Relaxed crystal structures

PtCu (P63/mmc), relaxed in revTPSS:
{"group": "P6_3/mmc", "cell": {"a": 2.69, "c": 8.539}, "sites": [["Pt", "2a", 0, 0, 0], ["Cu", "2c", "1/3", "2/3", 0.25]]}

PtTl (P63/mmc), relaxed in r2SCAN:
{"group": "P6_3/mmc", "cell": {"a": 4.255, "c": 5.551}, "sites": [["Pt", "2a", 0, 0, 0], ["Tl", "2c", "1/3", "2/3", 0.25]]}

PtGe (P63/mmc), relaxed in revTPSS:
{"group": "P6_3/mmc", "cell": {"a": 3.811, "c": 5.368}, "sites": [["Pt", "2a", 0, 0, 0], ["Ge", "2c", "1/3", "2/3", 0.25]]}

PtSi (P63/mmc), relaxed in r2SCAN:
{"group": "P6_3/mmc", "cell": {"a": 3.716, "c": 5.292}, "sites": [["Pt", "2a", 0, 0, 0], ["Si", "2c", "1/3", "2/3", 0.25]]}
